Relaxed structures from a DFT study of N on O's site next to P on Si's site in SiO2 (P3221)

They can include metastable forms, forms that only their symmetry keeps from distorting, and reference structures, such as a clean host or a free molecule. Many lattices were held, and may come from another functional. Learned potentials proposed many of the starting structures, and made any amorphous part.

A supercell with the defect (1 N, 47 O, 1 P and 23 Si atoms), relaxed in r2SCAN:
72
Lattice="0 -8.5203 -5.416 0 8.5203 -5.416 9.8384 0 -5.416" pbc="T T T"
O 8.16 0.618 -13.812
O 6.288 -1.141 -13.271
O 8.743 3.117 -13.287
P 9.743 -4.236 -12.604
Si 7.23 0.009 -12.646
Si 9.682 4.261 -12.647
O 8.796 -3.061 -12.153
O 6.307 1.15 -11.98
O 8.741 5.403 -12
O 3.215 -0.643 -11.478
O 8.175 -0.62 -11.489
O 5.689 3.647 -11.456
Si 8.708 -2.011 -10.885
Si 3.739 -2.02 -10.831
Si 6.22 2.267 -10.815
Si 8.666 6.516 -10.831
O 7.691 -6.043 -10.214
O 5.204 -1.788 -10.199
O 2.777 2.464 -10.217
O 7.68 2.532 -10.172
O 7.677 -2.577 -9.781
O 2.74 -2.512 -9.65
O 7.671 6.009 -9.665
O 0.33 1.745 -9.648
O 5.232 1.747 -9.647
Si 6.252 -2.279 -9.072
Si 8.702 -6.523 -9.043
Si 1.286 -2.24 -9.019
Si 3.752 1.981 -9.036
Si 8.703 2.088 -9.011
Si 6.214 6.26 -9.019
O 0.728 -3.646 -8.396
O 5.747 -3.638 -8.369
O 3.227 0.602 -8.377
O 5.681 4.881 -8.375
O 8.217 0.739 -8.295
O 6.387 -1.118 -7.959
O 3.838 -5.375 -7.877
O 3.816 3.099 -7.866
O 8.745 3.3 -7.902
O 1.351 -1.153 -7.832
Si 4.781 -4.246 -7.222
Si 2.293 0.004 -7.204
Si 7.245 0.025 -7.219
Si 4.748 4.242 -7.218
O 1.34 -7.39 -6.57
O 3.852 -3.084 -6.603
O 1.349 1.14 -6.555
O 6.252 1.116 -6.571
O 3.797 5.369 -6.565
N 0.75 -4.782 -6.053
O 5.695 3.626 -6.059
O 0.789 3.659 -6.065
O 3.227 -0.607 -6.036
O 8.149 -0.618 -6.047
Si 1.287 -6.217 -5.436
Si 3.766 -1.994 -5.415
Si 6.219 2.245 -5.41
Si 1.319 2.285 -5.414
O 0.312 -1.782 -4.808
O 5.225 -1.75 -4.775
O 2.787 2.506 -4.79
O 0.287 6.761 -4.769
O 2.777 -2.512 -4.249
O 0.326 1.843 -4.213
O 5.234 1.754 -4.227
Si 1.31 -2.272 -3.628
Si 3.768 2.006 -3.602
O 0.781 -3.64 -2.97
O 3.236 0.633 -2.952
O 1.359 -1.133 -2.482
Si 2.282 0.005 -1.802

A supercell with the defect (1 N, 47 O, 1 P and 23 Si atoms), relaxed in HSE06:
72
Lattice="0 -8.5203 -5.416 0 8.5203 -5.416 9.8384 0 -5.416" pbc="T T T"
O 8.163 0.631 -13.803
O 6.294 -1.128 -13.28
O 8.754 3.126 -13.298
P 9.747 -4.238 -12.604
Si 7.236 0.011 -12.646
Si 9.688 4.26 -12.647
O 8.8 -3.071 -12.144
O 6.317 1.142 -11.969
O 8.747 5.387 -11.985
O 3.22 -0.658 -11.491
O 8.179 -0.63 -11.501
O 5.692 3.634 -11.465
Si 8.701 -2.016 -10.887
Si 3.734 -2.027 -10.829
Si 6.216 2.261 -10.815
Si 8.662 6.507 -10.829
O 7.682 -6.041 -10.204
O 5.189 -1.789 -10.185
O 2.763 2.466 -10.204
O 7.666 2.531 -10.16
O 7.661 -2.575 -9.793
O 2.726 -2.511 -9.659
O 0.318 1.74 -9.659
O 5.218 1.747 -9.659
O 7.654 6.012 -9.674
Si 6.248 -2.272 -9.072
Si 8.701 -6.518 -9.044
Si 1.282 -2.235 -9.017
Si 3.749 1.988 -9.036
Si 8.699 2.092 -9.012
Si 6.208 6.269 -9.019
O 0.734 -3.635 -8.382
O 5.754 -3.625 -8.357
O 3.233 0.614 -8.368
O 5.681 4.897 -8.364
O 8.222 0.749 -8.286
O 6.396 -1.107 -7.97
O 3.848 -5.363 -7.889
O 3.825 3.108 -7.875
O 8.754 3.307 -7.914
O 1.36 -1.144 -7.841
Si 4.789 -4.246 -7.221
Si 2.302 0.004 -7.206
Si 7.255 0.023 -7.22
Si 4.755 4.241 -7.218
O 1.355 -7.399 -6.561
O 3.861 -3.093 -6.593
O 6.265 1.104 -6.559
O 3.804 5.354 -6.55
O 1.36 1.13 -6.546
N 0.749 -4.797 -6.06
O 8.158 -0.633 -6.061
O 0.796 3.646 -6.077
O 5.705 3.613 -6.074
O 3.235 -0.618 -6.049
Si 1.284 -6.225 -5.435
Si 3.761 -1.999 -5.416
Si 6.219 2.239 -5.411
Si 1.316 2.278 -5.415
O 0.295 -1.784 -4.798
O 5.209 -1.748 -4.762
O 2.774 2.504 -4.778
O 0.271 6.758 -4.754
O 2.76 -2.511 -4.264
O 0.311 1.841 -4.227
O 5.222 1.758 -4.241
Si 1.304 -2.264 -3.63
Si 3.767 2.013 -3.603
O 0.782 -3.624 -2.958
O 3.247 0.645 -2.94
O 1.369 -1.119 -2.497
Si 2.293 0.005 -1.804

A supercell with the defect (1 N, 47 O, 1 P and 23 Si atoms), relaxed in PBEsol:
72
Lattice="0 -8.5203 -5.416 0 8.5203 -5.416 9.8384 0 -5.416" pbc="T T T"
O 8.161 0.594 -13.829
O 6.27 -1.152 -13.255
O 8.728 3.101 -13.269
P 9.738 -4.234 -12.598
Si 7.223 0.009 -12.646
Si 9.672 4.261 -12.648
O 8.783 -3.043 -12.17
O 6.292 1.167 -12
O 8.722 5.418 -12.021
O 3.212 -0.62 -11.458
O 8.168 -0.6 -11.468
O 5.681 3.67 -11.436
Si 8.713 -2.004 -10.882
Si 3.743 -2.013 -10.83
Si 6.223 2.275 -10.816
Si 8.669 6.523 -10.833
O 7.713 -6.036 -10.231
O 5.224 -1.779 -10.216
O 2.799 2.473 -10.234
O 7.699 2.546 -10.19
O 7.697 -2.591 -9.763
O 7.688 6.001 -9.651
O 2.76 -2.522 -9.633
O 0.353 1.734 -9.633
O 5.254 1.736 -9.63
Si 6.256 -2.29 -9.071
Si 8.71 -6.532 -9.043
Si 1.29 -2.247 -9.02
Si 3.759 1.973 -9.036
Si 8.707 2.082 -9.012
Si 6.216 6.255 -9.022
O 0.725 -3.667 -8.413
O 5.74 -3.664 -8.387
O 3.226 0.578 -8.395
O 5.676 4.862 -8.396
O 8.211 0.716 -8.316
O 3.815 -5.39 -7.855
O 6.369 -1.136 -7.937
O 8.73 3.285 -7.882
O 1.332 -1.165 -7.817
O 3.801 3.083 -7.847
Si 4.768 -4.246 -7.221
Si 2.284 0.005 -7.206
Si 7.236 0.025 -7.218
Si 4.74 4.242 -7.219
O 1.326 -7.371 -6.591
O 3.832 -3.068 -6.623
O 6.234 1.13 -6.587
O 1.331 1.157 -6.577
O 3.779 5.382 -6.583
N 0.748 -4.756 -6.025
O 3.22 -0.583 -6.017
O 8.147 -0.594 -6.029
O 0.784 3.683 -6.045
O 5.696 3.651 -6.044
Si 1.294 -6.208 -5.435
Si 3.767 -1.985 -5.416
Si 1.322 2.293 -5.415
Si 6.224 2.253 -5.409
O 0.331 -1.766 -4.82
O 5.244 -1.737 -4.795
O 2.805 2.516 -4.806
O 0.307 6.769 -4.788
O 2.796 -2.522 -4.232
O 0.345 1.832 -4.197
O 5.253 1.751 -4.209
Si 1.314 -2.28 -3.627
Si 3.771 1.999 -3.602
O 0.778 -3.664 -2.988
O 3.235 0.609 -2.971
O 1.343 -1.149 -2.46
Si 2.275 0.006 -1.802

A supercell with the defect (1 N, 47 O, 1 P and 23 Si atoms), relaxed in RPBE:
72
Lattice="0 -8.5203 -5.416 0 8.5203 -5.416 9.8384 0 -5.416" pbc="T T T"
O 8.161 0.578 -13.841
O 8.715 3.092 -13.256
O 6.256 -1.162 -13.242
P 9.73 -4.24 -12.592
Si 7.216 0.009 -12.646
Si 9.666 4.262 -12.646
O 8.762 -3.045 -12.168
O 6.277 1.176 -12.014
O 8.708 5.43 -12.037
O 8.167 -0.584 -11.455
O 3.212 -0.599 -11.441
O 5.681 3.687 -11.425
Si 8.714 -1.996 -10.875
Si 3.746 -2.005 -10.83
Si 6.229 2.282 -10.817
Si 8.674 6.533 -10.836
O 7.726 -6.023 -10.24
O 5.237 -1.768 -10.225
O 2.816 2.482 -10.245
O 7.717 2.554 -10.205
O 7.711 -2.588 -9.738
O 2.773 -2.535 -9.623
O 0.366 1.73 -9.625
O 5.271 1.729 -9.619
O 7.704 5.997 -9.643
Si 6.253 -2.294 -9.064
Si 8.713 -6.537 -9.043
Si 1.292 -2.254 -9.022
Si 3.765 1.968 -9.036
Si 8.71 2.065 -9.015
Si 6.22 6.251 -9.024
O 0.712 -3.682 -8.428
O 5.735 -3.685 -8.403
O 3.23 0.561 -8.408
O 5.676 4.846 -8.412
O 8.2 0.683 -8.346
O 6.337 -1.15 -7.908
O 8.717 3.256 -7.859
O 3.798 -5.401 -7.841
O 1.321 -1.173 -7.809
O 3.789 3.076 -7.835
Si 4.759 -4.248 -7.22
Si 2.279 0.006 -7.209
Si 7.223 0.023 -7.22
Si 4.734 4.246 -7.221
O 1.314 -7.359 -6.606
O 3.819 -3.058 -6.635
O 6.225 1.147 -6.602
O 1.32 1.169 -6.594
O 3.768 5.398 -6.599
N 0.758 -4.736 -6.014
O 3.22 -0.565 -6.007
O 8.148 -0.573 -6.02
O 0.779 3.7 -6.028
O 5.697 3.674 -6.033
Si 1.299 -6.2 -5.436
Si 3.772 -1.977 -5.417
Si 1.324 2.297 -5.415
Si 6.228 2.266 -5.41
O 0.344 -1.754 -4.825
O 5.259 -1.725 -4.808
O 2.818 2.522 -4.816
O 0.323 6.78 -4.803
O 2.811 -2.526 -4.221
O 5.267 1.746 -4.201
O 0.358 1.812 -4.189
Si 1.319 -2.285 -3.623
Si 3.774 1.992 -3.602
O 0.781 -3.681 -2.997
O 3.237 0.589 -2.983
O 1.331 -1.159 -2.443
Si 2.27 0.007 -1.801
